Relaxed structures from a DFT study of a neutral Si atom on Ge's site in Cl-covered Ge(110)

They can include metastable forms and reference structures, such as a clean host or a free molecule. Learned potentials proposed many of the starting structures, and made any amorphous part.

A slab (Cl12Ge107H12Si), relaxed in r2SCAN+rVV10 with the first 24 atoms held:
132
Lattice="12.0007 0 0 0 11.3144 0 0 0 32.5" pbc="T T F"
H 0 0.889 6
H 4 0.889 6
H 8.001 0.889 6
H 2 3.354 6
H 6 3.354 6
H 10.001 3.354 6
H 0 6.546 6
H 4 6.546 6
H 8.001 6.546 6
H 2 9.011 6
H 6 9.011 6
H 10.001 9.011 6
Ge 0 0 7.257
Ge 4 0 7.257
Ge 8.001 0 7.257
Ge 2 4.243 7.257
Ge 6 4.243 7.257
Ge 10.001 4.243 7.257
Ge 0 5.657 7.257
Ge 4 5.657 7.257
Ge 8.001 5.657 7.257
Ge 2 9.9 7.257
Ge 6 9.9 7.257
Ge 10.001 9.9 7.257
Ge 0 1.416 9.237
Ge 4 1.415 9.237
Ge 8.001 1.415 9.237
Ge 2 2.827 9.236
Ge 6 2.827 9.236
Ge 10.001 2.827 9.237
Ge 0 7.073 9.237
Ge 4 7.073 9.237
Ge 8.001 7.073 9.237
Ge 2 8.485 9.237
Ge 6 8.485 9.237
Ge 10 8.485 9.237
Ge 0 0 11.23
Ge 4 0 11.23
Ge 8.001 0 11.23
Ge 2 4.243 11.229
Ge 6 4.243 11.229
Ge 10.001 4.243 11.23
Ge 0 5.657 11.23
Ge 4 5.658 11.23
Ge 8 5.657 11.229
Ge 2 9.9 11.231
Ge 6 9.9 11.231
Ge 10.001 9.9 11.23
Ge 0 1.414 13.228
Ge 4 1.414 13.228
Ge 8 1.414 13.228
Ge 2 2.83 13.226
Ge 6 2.829 13.226
Ge 10 2.829 13.228
Ge 0 7.071 13.228
Ge 4 7.072 13.229
Ge 8.001 7.071 13.228
Ge 2 8.486 13.229
Ge 6.001 8.486 13.229
Ge 10.001 8.486 13.228
Ge 0 0 15.227
Ge 4 0 15.227
Ge 8 0 15.227
Ge 2 4.244 15.225
Ge 6 4.244 15.224
Ge 10.001 4.241 15.229
Ge -0.001 5.657 15.227
Ge 4 5.658 15.228
Ge 8.001 5.657 15.227
Ge 2 9.9 15.228
Ge 6 9.9 15.229
Ge 10 9.9 15.227
Ge 0.001 1.412 17.227
Ge 4 1.413 17.226
Ge 7.999 1.413 17.227
Ge 2 2.827 17.22
Ge 6 2.827 17.22
Ge 10.001 2.826 17.228
Ge 4 7.074 17.226
Ge 8.002 7.073 17.226
Ge 11.999 7.073 17.225
Ge 1.999 8.486 17.227
Ge 6.001 8.486 17.228
Ge 10.001 8.49 17.229
Ge 2 4.247 19.212
Ge 6 4.247 19.212
Ge 10 4.248 19.222
Ge 0 5.656 19.22
Ge 4 5.652 19.217
Ge 8.001 5.656 19.221
Ge 2.003 9.898 19.228
Ge 5.997 9.898 19.229
Ge 10 9.911 19.225
Ge 0.005 11.312 19.227
Ge 4 11.309 19.223
Ge 7.995 11.312 19.226
Ge 0.006 1.439 21.204
Ge 4 1.432 21.202
Ge 7.995 1.44 21.203
Ge 2.007 2.821 21.195
Ge 5.994 2.82 21.195
Ge 10.001 2.811 21.201
Ge 4 7.056 21.219
Ge 8.003 7.092 21.201
Ge 11.998 7.093 21.2
Ge 2.008 8.458 21.209
Ge 5.992 8.457 21.209
Ge 10 8.476 21.205
Ge 2.044 4.316 23.109
Ge 5.955 4.316 23.109
Ge 10 4.281 23.139
Ge 0.009 5.613 23.128
Si 4 5.647 23.139
Ge 7.99 5.613 23.13
Ge 2.001 9.937 23.142
Ge 6 9.937 23.141
Ge 10.001 9.948 23.144
Ge 0.004 11.283 23.141
Ge 4.001 11.278 23.144
Ge 7.997 11.283 23.139
Cl 4 6.525 24.969
Cl 0.017 0.84 25.096
Cl 4 0.81 25.11
Cl 7.983 0.843 25.092
Cl 2.046 3.444 25.069
Cl 5.953 3.445 25.07
Cl 10.002 3.43 25.102
Cl 0.01 6.477 25.088
Cl 7.99 6.476 25.09
Cl 1.99 9.1 25.115
Cl 6.012 9.099 25.115
Cl 9.999 9.088 25.104

A slab (Cl12Ge107H12Si), relaxed in r2SCAN+rVV10 with the first 24 atoms held:
132
Lattice="12.0007 0 0 0 11.3144 0 0 0 32.5" pbc="T T F"
H 0 0.889 6
H 4 0.889 6
H 8.001 0.889 6
H 2 3.354 6
H 6 3.354 6
H 10.001 3.354 6
H 0 6.546 6
H 4 6.546 6
H 8.001 6.546 6
H 2 9.011 6
H 6 9.011 6
H 10.001 9.011 6
Ge 0 0 7.257
Ge 4 0 7.257
Ge 8.001 0 7.257
Ge 2 4.243 7.257
Ge 6 4.243 7.257
Ge 10.001 4.243 7.257
Ge 0 5.657 7.257
Ge 4 5.657 7.257
Ge 8.001 5.657 7.257
Ge 2 9.9 7.257
Ge 6 9.9 7.257
Ge 10.001 9.9 7.257
Ge 0 1.416 9.235
Ge 4 1.416 9.235
Ge 8 1.416 9.235
Ge 2 2.828 9.24
Ge 6 2.828 9.24
Ge 10.001 2.828 9.239
Ge 0 7.074 9.234
Ge 4 7.073 9.235
Ge 8.001 7.074 9.234
Ge 2 8.485 9.239
Ge 6 8.485 9.239
Ge 10.001 8.485 9.239
Ge 0 0 11.225
Ge 4 0 11.225
Ge 8 0 11.225
Ge 2 4.244 11.236
Ge 6.001 4.243 11.236
Ge 10.001 4.243 11.235
Ge 0 5.658 11.225
Ge 4 5.658 11.226
Ge 8.001 5.658 11.225
Ge 2 9.9 11.235
Ge 6 9.9 11.235
Ge 10.001 9.9 11.235
Ge 0 1.415 13.218
Ge 4 1.415 13.218
Ge 8.001 1.415 13.218
Ge 2 2.829 13.237
Ge 6 2.829 13.237
Ge 10.001 2.829 13.237
Ge -0.001 7.072 13.219
Ge 4 7.072 13.221
Ge 8.001 7.072 13.22
Ge 2 8.486 13.237
Ge 6.001 8.486 13.238
Ge 10.001 8.488 13.239
Ge 0.001 0.002 15.212
Ge 4 0.001 15.212
Ge 7.999 0.002 15.212
Ge 2 4.243 15.243
Ge 6.001 4.243 15.243
Ge 10.001 4.24 15.244
Ge -0.001 5.656 15.211
Ge 4 5.656 15.214
Ge 8.001 5.656 15.211
Ge 2 9.901 15.242
Ge 6 9.901 15.242
Ge 10.001 9.902 15.245
Ge 0.005 1.416 17.202
Ge 4 1.417 17.2
Ge 7.996 1.416 17.202
Ge 0 7.072 17.199
Ge 4 7.073 17.201
Ge 8 7.072 17.199
Ge 2.001 8.486 17.249
Ge 6 8.486 17.249
Ge 2.003 2.835 17.255
Ge 5.997 2.835 17.255
Ge 10.001 2.825 17.253
Ge 10.001 8.485 17.252
Ge 4 5.677 19.2
Ge 8.002 5.653 19.18
Ge 11.999 5.653 19.18
Ge 0.003 11.305 19.179
Ge 4 11.309 19.179
Ge 7.997 11.305 19.179
Ge 10.001 4.244 19.264
Ge 2.005 4.254 19.269
Ge 5.996 4.254 19.269
Ge 2.004 9.897 19.266
Ge 5.997 9.897 19.267
Ge 10.001 9.903 19.265
Ge 0.002 1.432 21.131
Ge 4 1.43 21.137
Ge 7.999 1.432 21.131
Ge 0.003 7.092 21.135
Si 4 7.1 21.114
Ge 7.998 7.093 21.135
Ge 2.002 2.814 21.273
Ge 5.999 2.814 21.273
Ge 10.001 2.811 21.273
Ge 2.028 8.45 21.269
Ge 5.973 8.45 21.269
Ge 10.001 8.478 21.28
Ge 4 5.677 23
Ge 8.002 5.649 23.064
Ge 11.999 5.648 23.064
Ge 0.008 11.302 23.058
Ge 4 11.301 23.068
Ge 7.992 11.302 23.058
Ge 2.01 4.332 23.217
Ge 5.991 4.332 23.218
Ge 10.001 4.313 23.23
Ge 2.005 9.961 23.228
Ge 5.995 9.961 23.228
Ge 10 9.983 23.241
Cl 4 6.955 24.726
Cl 4.001 1.231 24.812
Cl 0.038 1.255 24.789
Cl 7.964 1.255 24.789
Cl 8.01 6.901 24.804
Cl 11.993 6.9 24.804
Cl 2.044 3.818 25.305
Cl 5.957 3.818 25.306
Cl 10.001 3.777 25.314
Cl 1.987 9.451 25.319
Cl 6.014 9.45 25.319
Cl 10.001 9.458 25.327

A slab (Cl12Ge107H12Si), relaxed in r2SCAN+rVV10 with the first 24 atoms held:
132
Lattice="12.0007 0 0 0 11.3144 0 0 0 32.5" pbc="T T F"
H 0 0.889 6
H 4 0.889 6
H 8.001 0.889 6
H 2 3.354 6
H 6 3.354 6
H 10.001 3.354 6
H 0 6.546 6
H 4 6.546 6
H 8.001 6.546 6
H 2 9.011 6
H 6 9.011 6
H 10.001 9.011 6
Ge 0 0 7.257
Ge 4 0 7.257
Ge 8.001 0 7.257
Ge 2 4.243 7.257
Ge 6 4.243 7.257
Ge 10.001 4.243 7.257
Ge 0 5.657 7.257
Ge 4 5.657 7.257
Ge 8.001 5.657 7.257
Ge 2 9.9 7.257
Ge 6 9.9 7.257
Ge 10.001 9.9 7.257
Ge 0 1.416 9.237
Ge 4 1.416 9.237
Ge 8 1.416 9.237
Ge 2 2.828 9.237
Ge 6 2.828 9.237
Ge 10.001 2.827 9.237
Ge 0 7.072 9.237
Ge 4 7.072 9.238
Ge 8.001 7.072 9.237
Ge 2 8.484 9.237
Ge 6 8.484 9.237
Ge 10.001 8.484 9.237
Ge 0 0 11.229
Ge 4 0 11.229
Ge 8 0 11.229
Ge 2 4.243 11.23
Ge 6 4.243 11.23
Ge 10.001 4.241 11.231
Ge -0.001 5.657 11.231
Ge 4 5.658 11.233
Ge 8.001 5.657 11.23
Ge 2 9.9 11.229
Ge 6 9.9 11.23
Ge 10.001 9.9 11.229
Ge 0.001 1.412 13.228
Ge 4 1.413 13.227
Ge 7.999 1.412 13.228
Ge 2 2.828 13.227
Ge 6 2.828 13.227
Ge 10 2.826 13.229
Ge -0.001 7.073 13.228
Ge 4 7.072 13.232
Ge 8.001 7.073 13.228
Ge 2 8.487 13.228
Ge 6 8.487 13.228
Ge 10.001 8.489 13.229
Ge 0.005 0.001 15.23
Ge 4 0 15.227
Ge 7.995 0.001 15.23
Ge 2.001 4.243 15.224
Ge 5.999 4.243 15.224
Ge 10 4.244 15.225
Ge 0 5.658 15.226
Ge 4 5.657 15.231
Ge 8 5.658 15.226
Ge 2.003 9.895 15.23
Ge 5.997 9.896 15.23
Ge 10 9.905 15.228
Ge 0.004 1.421 17.225
Ge 4 1.416 17.224
Ge 7.996 1.422 17.225
Ge 2.005 2.837 17.227
Ge 5.995 2.837 17.227
Ge 10.001 2.83 17.223
Ge 4 7.049 17.25
Ge 0 7.073 17.224
Ge 8 7.073 17.224
Ge 2.005 8.478 17.228
Ge 5.995 8.478 17.229
Ge 10 8.487 17.223
Ge 10 4.248 19.218
Ge 2.031 4.272 19.216
Ge 5.968 4.272 19.216
Ge 0.006 5.655 19.219
Si 4 5.655 19.21
Ge 7.995 5.654 19.219
Ge 2 9.904 19.218
Ge 6.001 9.904 19.219
Ge 10 9.906 19.216
Ge 0.001 11.312 19.215
Ge 4 11.311 19.219
Ge 8 11.312 19.215
Ge 0.005 1.439 21.188
Ge 4 1.431 21.2
Ge 7.995 1.44 21.187
Ge 2.006 2.82 21.19
Ge 5.994 2.82 21.19
Ge 10.001 2.813 21.197
Ge 4 7.066 21.151
Ge 8.002 7.09 21.199
Ge 11.999 7.09 21.198
Ge 2.006 8.461 21.193
Ge 5.995 8.46 21.192
Ge 10 8.472 21.196
Ge 1.999 4.283 23.132
Ge 6 4.283 23.132
Ge 10 4.281 23.136
Ge 4 5.616 23.104
Ge 8.001 5.62 23.137
Ge 11.999 5.621 23.136
Ge 2.003 9.931 23.131
Ge 5.998 9.931 23.131
Ge 10.001 9.95 23.126
Ge 0.007 11.279 23.122
Ge 4.001 11.274 23.136
Ge 7.994 11.28 23.12
Cl 4 6.52 25.043
Cl 0.013 0.827 25.081
Cl 4 0.816 25.097
Cl 7.988 0.831 25.077
Cl 2.016 3.433 25.095
Cl 5.983 3.434 25.096
Cl 10.002 3.421 25.095
Cl 8.003 6.475 25.099
Cl 11.998 6.477 25.097
Cl 1.982 9.094 25.101
Cl 6.02 9.094 25.1
Cl 9.999 9.092 25.086

A slab (Cl12Ge107H12Si), relaxed in r2SCAN+rVV10 with the first 24 atoms held:
132
Lattice="12.0007 0 0 0 11.3144 0 0 0 32.5" pbc="T T F"
H 0 0.889 6
H 4 0.889 6
H 8.001 0.889 6
H 2 3.354 6
H 6 3.354 6
H 10.001 3.354 6
H 0 6.546 6
H 4 6.546 6
H 8.001 6.546 6
H 2 9.011 6
H 6 9.011 6
H 10.001 9.011 6
Ge 0 0 7.257
Ge 4 0 7.257
Ge 8.001 0 7.257
Ge 2 4.243 7.257
Ge 6 4.243 7.257
Ge 10.001 4.243 7.257
Ge 0 5.657 7.257
Ge 4 5.657 7.257
Ge 8.001 5.657 7.257
Ge 2 9.9 7.257
Ge 6 9.9 7.257
Ge 10.001 9.9 7.257
Ge 0 1.416 9.237
Ge 4 1.416 9.237
Ge 8 1.416 9.237
Ge 2 2.827 9.237
Ge 6 2.827 9.237
Ge 10.001 2.827 9.237
Ge 0 7.073 9.237
Ge 4 7.072 9.24
Ge 8.001 7.072 9.237
Ge 2 8.484 9.237
Ge 6 8.484 9.237
Ge 10.001 8.486 9.238
Ge 0.002 0.002 11.231
Ge 4 0 11.229
Ge 7.999 0.002 11.231
Ge 2 4.242 11.23
Ge 6 4.243 11.23
Ge 10.001 4.239 11.232
Ge -0.001 5.656 11.23
Ge 4 5.656 11.235
Ge 8.001 5.656 11.23
Ge 2 9.9 11.229
Ge 6 9.9 11.229
Ge 10.001 9.902 11.231
Ge 0.005 1.413 13.232
Ge 4 1.414 13.228
Ge 7.995 1.413 13.232
Ge 2.004 2.833 13.23
Ge 5.997 2.833 13.23
Ge 10.001 2.823 13.23
Ge 0 7.07 13.227
Ge 4 7.071 13.235
Ge 8 7.071 13.227
Ge 2.001 8.486 13.226
Ge 6 8.486 13.226
Ge 10.001 8.485 13.226
Ge 2.005 4.25 15.229
Ge 5.995 4.25 15.229
Ge 10 4.241 15.224
Ge -0.001 5.656 15.225
Ge 8.001 5.656 15.225
Ge 2.005 9.892 15.23
Ge 5.995 9.892 15.23
Ge 10.001 9.899 15.224
Ge 0.004 11.307 15.228
Ge 4 11.313 15.225
Ge 7.996 11.307 15.228
Ge 4 5.68 15.254
Ge 0 1.413 17.221
Ge 4 1.414 17.223
Ge 8 1.413 17.221
Ge 2 2.827 17.221
Ge 6 2.828 17.221
Ge 10 2.826 17.222
Ge 0.006 7.071 17.222
Si 4 7.07 17.219
Ge 7.995 7.071 17.222
Ge 2.031 8.46 17.222
Ge 5.969 8.46 17.222
Ge 10 8.484 17.222
Ge 10.001 4.245 19.216
Ge 2.005 4.253 19.21
Ge 5.995 4.253 19.21
Ge -0.001 5.653 19.216
Ge 4 5.675 19.179
Ge 8.001 5.653 19.217
Ge 2.005 9.895 19.212
Ge 5.995 9.895 19.212
Ge 10 9.902 19.216
Ge 0.004 11.304 19.212
Ge 4 11.309 19.219
Ge 7.996 11.304 19.211
Ge 0.006 1.43 21.189
Ge 4 1.429 21.2
Ge 7.995 1.43 21.188
Ge 2.004 2.815 21.19
Ge 5.996 2.815 21.19
Ge 10.001 2.805 21.192
Ge 0 7.088 21.197
Ge 4 7.089 21.177
Ge 8 7.088 21.198
Ge 2 8.468 21.198
Ge 6 8.468 21.198
Ge 10.001 8.469 21.197
Ge 1.999 4.281 23.129
Ge 6 4.281 23.129
Ge 10 4.275 23.131
Ge 4 5.615 23.112
Ge 8.002 5.616 23.133
Ge 11.999 5.616 23.132
Ge 2 9.937 23.137
Ge 6.001 9.937 23.136
Ge 10.001 9.944 23.13
Ge 0.003 11.279 23.13
Ge 4.001 11.275 23.14
Ge 7.998 11.279 23.129
Cl 0.003 0.825 25.09
Cl 4.001 0.814 25.102
Cl 7.998 0.829 25.087
Cl 2.011 3.424 25.09
Cl 5.988 3.425 25.091
Cl 10.002 3.422 25.094
Cl 4 6.499 25.061
Cl 8.005 6.473 25.095
Cl 11.997 6.474 25.093
Cl 1.989 9.085 25.1
Cl 6.014 9.085 25.099
Cl 9.999 9.085 25.091

A slab (Cl12Ge107H12Si), relaxed in r2SCAN+rVV10 with the first 24 atoms held:
132
Lattice="12.0007 0 0 0 11.3144 0 0 0 32.5" pbc="T T F"
H 0 0.889 6
H 4 0.889 6
H 8.001 0.889 6
H 2 3.354 6
H 6 3.354 6
H 10.001 3.354 6
H 0 6.546 6
H 4 6.546 6
H 8.001 6.546 6
H 2 9.011 6
H 6 9.011 6
H 10.001 9.011 6
Ge 0 0 7.257
Ge 4 0 7.257
Ge 8.001 0 7.257
Ge 2 4.243 7.257
Ge 6 4.243 7.257
Ge 10.001 4.243 7.257
Ge 0 5.657 7.257
Ge 4 5.657 7.257
Ge 8.001 5.657 7.257
Ge 2 9.9 7.257
Ge 6 9.9 7.257
Ge 10.001 9.9 7.257
Ge 0.004 1.415 9.239
Ge 4 1.416 9.236
Ge 7.996 1.415 9.239
Ge 2.003 2.831 9.239
Ge 5.997 2.831 9.239
Ge 10.001 2.823 9.237
Ge 0.001 7.073 9.236
Ge 4 7.072 9.241
Ge 8 7.073 9.236
Ge 2.001 8.484 9.235
Ge 5.999 8.484 9.235
Ge 10.001 8.483 9.235
Ge 2.005 4.25 11.232
Ge 5.995 4.25 11.232
Ge 10.001 4.241 11.227
Ge -0.001 5.656 11.228
Ge 8.001 5.656 11.228
Ge 2.005 9.892 11.232
Ge 5.995 9.892 11.232
Ge 10.001 9.899 11.227
Ge 0.004 11.308 11.23
Ge 4 11.313 11.227
Ge 7.996 11.308 11.23
Ge 4 5.679 11.256
Ge 0.001 1.413 13.224
Ge 4 1.413 13.224
Ge 7.999 1.413 13.223
Ge 2 2.828 13.224
Ge 6 2.828 13.224
Ge 10.001 2.826 13.224
Ge 0.005 7.071 13.224
Si 4 7.07 13.221
Ge 7.995 7.071 13.224
Ge 2.031 8.461 13.224
Ge 5.969 8.461 13.223
Ge 10.001 8.485 13.224
Ge 10 4.242 15.221
Ge 2.005 4.25 15.215
Ge 5.995 4.251 15.216
Ge -0.001 5.656 15.221
Ge 4 5.68 15.187
Ge 8.001 5.656 15.221
Ge 2.005 9.892 15.216
Ge 5.995 9.892 15.216
Ge 10 9.899 15.221
Ge 0.004 11.308 15.217
Ge 4 11.313 15.222
Ge 7.996 11.308 15.217
Ge 0.005 1.414 17.213
Ge 4 1.415 17.219
Ge 7.995 1.414 17.213
Ge 2.003 2.833 17.214
Ge 5.997 2.833 17.214
Ge 10 2.823 17.215
Ge 0 7.071 17.219
Ge 4 7.072 17.207
Ge 8 7.071 17.219
Ge 2 8.485 17.219
Ge 6 8.485 17.219
Ge 10.001 8.485 17.219
Ge 2 4.246 19.212
Ge 6 4.246 19.213
Ge 10 4.243 19.212
Ge -0.001 5.653 19.214
Ge 4 5.653 19.204
Ge 8.001 5.653 19.214
Ge 2 9.904 19.214
Ge 6 9.904 19.214
Ge 10 9.906 19.212
Ge 0.001 11.313 19.213
Ge 4 11.312 19.215
Ge 7.999 11.313 19.212
Ge 0 1.431 21.195
Ge 4 1.431 21.197
Ge 8 1.432 21.194
Ge 2 2.812 21.193
Ge 6 2.812 21.193
Ge 10.001 2.811 21.194
Ge -0.001 7.089 21.194
Ge 4 7.088 21.186
Ge 8.001 7.088 21.195
Ge 2 8.469 21.194
Ge 6.001 8.468 21.194
Ge 10 8.471 21.193
Ge 1.999 4.282 23.129
Ge 6 4.282 23.13
Ge 10 4.281 23.131
Ge -0.001 5.619 23.131
Ge 4 5.618 23.124
Ge 8 5.619 23.133
Ge 2.001 9.937 23.133
Ge 6.001 9.937 23.132
Ge 10.001 9.939 23.132
Ge 0.001 11.276 23.133
Ge 4.001 11.275 23.135
Ge 8 11.276 23.131
Cl 0.002 0.817 25.095
Cl 4.001 0.816 25.097
Cl 7.999 0.821 25.092
Cl 2.002 3.419 25.088
Cl 5.996 3.421 25.089
Cl 10.003 3.418 25.089
Cl 0 6.474 25.093
Cl 4.001 6.481 25.083
Cl 8.001 6.472 25.096
Cl 1.998 9.079 25.093
Cl 6.004 9.079 25.093
Cl 9.999 9.079 25.092
